Relaxed structures: Fm-3m BaF2(110) on I4/mmm Ba3In2O6(001)

2 cells of BaF2(110) on 3 of Ba3In2O6(001), with [1-10] along [010]; the film is strained by +2.2% and −3.7% in the plane and +0.6% along its normal. The learned potential PET-MAD placed the film on the substrate, for up to three pairs of terminations. DFT then relaxed up to 6 Å on each side of the interface, with the rest of the substrate held and the rest of the film rigid, and the same atoms of each slab alone.

The interface (45 Ba, 36 F, 18 In and 54 O atoms), relaxed in r2SCAN+rVV10:
153
Lattice="4.1927 0 0 0 12.5782 0 0 0 64" pbc="T T F"
O 2.092 2.101 6.982
O 2.092 6.294 6.982
O 2.092 10.487 6.982
Ba 0.002 4.19 7.303
Ba 0.002 8.383 7.303
Ba 0.002 12.575 7.303
In 2.096 2.098 9.041
In 2.096 6.29 9.041
In 2.096 10.483 9.041
O 2.096 0.001 9.442
O 4.192 2.096 9.439
O 2.096 4.193 9.442
O 4.192 6.288 9.439
O 2.096 8.386 9.442
O 4.192 10.481 9.439
Ba 4.192 -0.001 11.25
Ba 4.192 4.191 11.25
Ba 4.192 8.384 11.25
O 2.096 0 13.063
O 0 2.096 13.063
O 2.096 4.193 13.063
O 0 6.289 13.063
O 2.096 8.386 13.063
O 0 10.482 13.063
In 2.096 2.096 13.458
In 2.096 6.289 13.458
In 2.096 10.482 13.458
Ba 0 0 15.202
Ba 0 4.193 15.202
Ba 0 8.386 15.202
O 2.096 2.096 15.54
O 2.096 6.289 15.54
O 2.096 10.482 15.54
O 0 0 17.748
O 0 4.193 17.748
O 0 8.386 17.748
Ba 2.096 2.096 18.086
Ba 2.096 6.289 18.086
Ba 2.096 10.482 18.086
In 0 0 19.83
In 0 4.193 19.83
In 0 8.385 19.83
O 2.096 0 20.224
O 0 2.096 20.224
O 2.096 4.193 20.224
O 0 6.289 20.224
O 2.096 8.386 20.224
O 0 10.482 20.224
Ba 2.096 2.096 22.03
Ba 2.096 6.289 22.03
Ba 2.096 10.482 22.03
O 2.096 0 23.836
O 0 2.096 23.836
O 2.096 4.193 23.836
O 0 6.289 23.836
O 2.096 8.386 23.836
O 0 10.482 23.836
In 0 0 24.23
In 0 4.193 24.23
In 0 8.386 24.23
Ba 2.096 2.096 25.974
Ba 2.096 6.289 25.974
Ba 2.096 10.482 25.974
O 0 0 26.312
O 0 4.193 26.312
O 0 8.385 26.312
O 2.096 2.096 28.52
O 2.096 6.289 28.52
O 2.096 10.482 28.52
Ba 0 0 28.858
Ba 0 4.193 28.858
Ba 0 8.386 28.858
In 2.096 2.096 30.602
In 2.096 6.289 30.602
In 2.096 10.482 30.602
O 2.096 0 30.997
O 0 2.096 30.997
O 2.096 4.193 30.997
O 0 6.289 30.997
O 2.096 8.386 30.997
O 0 10.482 30.997
Ba 0 0.043 32.771
Ba 4.192 8.341 32.771
Ba 0 4.192 32.878
O 4.192 10.481 34.492
O 2.096 0.014 34.581
O 2.096 8.369 34.581
O 4.192 2.072 34.67
O 2.096 4.191 34.705
O 4.192 6.31 34.667
In 2.096 10.48 34.838
In 2.095 2.108 35.082
In 2.095 6.274 35.082
Ba 4.191 8.553 36.634
Ba 4.191 12.403 36.632
O 2.098 10.484 36.894
O 2.097 2.024 37.149
Ba 4.189 4.185 37.089
O 2.096 6.365 37.149
F 0 8.706 39.326
F 0 12.241 39.328
F 4.191 2.79 39.474
F 4.192 5.577 39.474
Ba 2.095 1.226 39.571
Ba 2.096 7.141 39.574
Ba 0 10.473 41.462
F 2.096 8.877 41.623
F 2.096 12.069 41.623
Ba 4.192 4.182 41.742
F 2.096 2.612 41.76
F 2.096 5.752 41.761
F 0 8.977 43.799
F 0 11.966 43.799
Ba 2.096 0.985 43.87
F 0 2.604 43.888
F 0 5.761 43.889
Ba 2.096 7.379 43.87
F 2.098 2.584 46.051
Ba 0 4.182 46.051
F 2.095 5.78 46.051
F 2.098 8.873 46.051
Ba 0 10.471 46.051
F 2.095 12.069 46.051
Ba 2.096 1.037 48.239
F 4.192 2.635 48.239
F 0.001 5.728 48.24
Ba 2.096 7.326 48.239
F 4.192 8.924 48.239
F 0.001 12.017 48.24
F 2.098 2.584 50.428
Ba 0 4.182 50.428
F 2.095 5.78 50.427
F 2.098 8.873 50.428
Ba 0 10.471 50.428
F 2.095 12.069 50.427
Ba 2.095 1.037 52.602
F 4.192 2.65 52.638
F 0 5.713 52.638
Ba 2.095 7.326 52.602
F 4.192 8.939 52.638
F 0 12.002 52.638
F 2.096 2.567 54.804
F 2.095 5.798 54.805
F 2.096 8.856 54.804
F 2.095 12.087 54.805
Ba 4.19 4.182 54.895
Ba 4.19 10.471 54.895
Ba 2.096 1.036 56.881
Ba 2.096 7.325 56.881
F 0.001 2.524 56.978
F 0.003 5.838 56.989
F 0.001 8.813 56.978
F 0.003 12.127 56.989

The strained slab of Fm-3m BaF2(110) alone (18 Ba and 36 F atoms), relaxed in r2SCAN+rVV10:
54
Lattice="4.1927 0 0 0 12.5782 0 0 0 30.72" pbc="T T F"
F 0.001 2.525 6.619
F 0.002 5.838 6.61
F 0.001 8.815 6.619
F 0.002 12.126 6.609
Ba 2.096 1.037 6.719
Ba 2.096 7.325 6.719
Ba 4.19 4.182 8.705
Ba 4.191 10.472 8.699
F 2.096 2.568 8.796
F 2.095 5.798 8.795
F 2.097 8.857 8.795
F 2.095 12.086 8.794
Ba 2.095 1.036 10.999
F 0 2.65 10.964
F 0.001 5.711 10.964
Ba 2.095 7.326 10.999
F 0 8.938 10.965
F 0.001 12.002 10.965
F 2.098 2.582 13.174
Ba 0 4.18 13.173
F 2.096 5.778 13.173
F 2.098 8.871 13.174
Ba 0 10.469 13.173
F 2.096 12.067 13.173
Ba 2.097 1.036 15.362
F 4.192 2.634 15.361
F 0.001 5.727 15.362
Ba 2.097 7.325 15.362
F 4.192 8.923 15.361
F 0.001 12.016 15.362
Ba 0 4.18 17.55
F 2.096 5.778 17.55
Ba 0 10.469 17.55
F 2.096 12.067 17.55
F 2.098 2.582 17.55
F 2.098 8.871 17.55
Ba 2.095 1.036 19.725
Ba 2.095 7.325 19.725
F 0 2.648 19.76
F 0 5.712 19.76
F 0 8.937 19.76
F 0 12.001 19.76
F 2.097 2.565 21.926
F 2.095 5.796 21.927
F 2.097 8.854 21.926
F 2.095 12.086 21.927
Ba 4.191 4.181 22.018
Ba 4.191 10.47 22.018
Ba 2.097 1.035 24.003
Ba 2.097 7.324 24.003
F 0.001 2.522 24.101
F 0.003 5.837 24.111
F 0.001 8.811 24.101
F 0.003 12.126 24.111
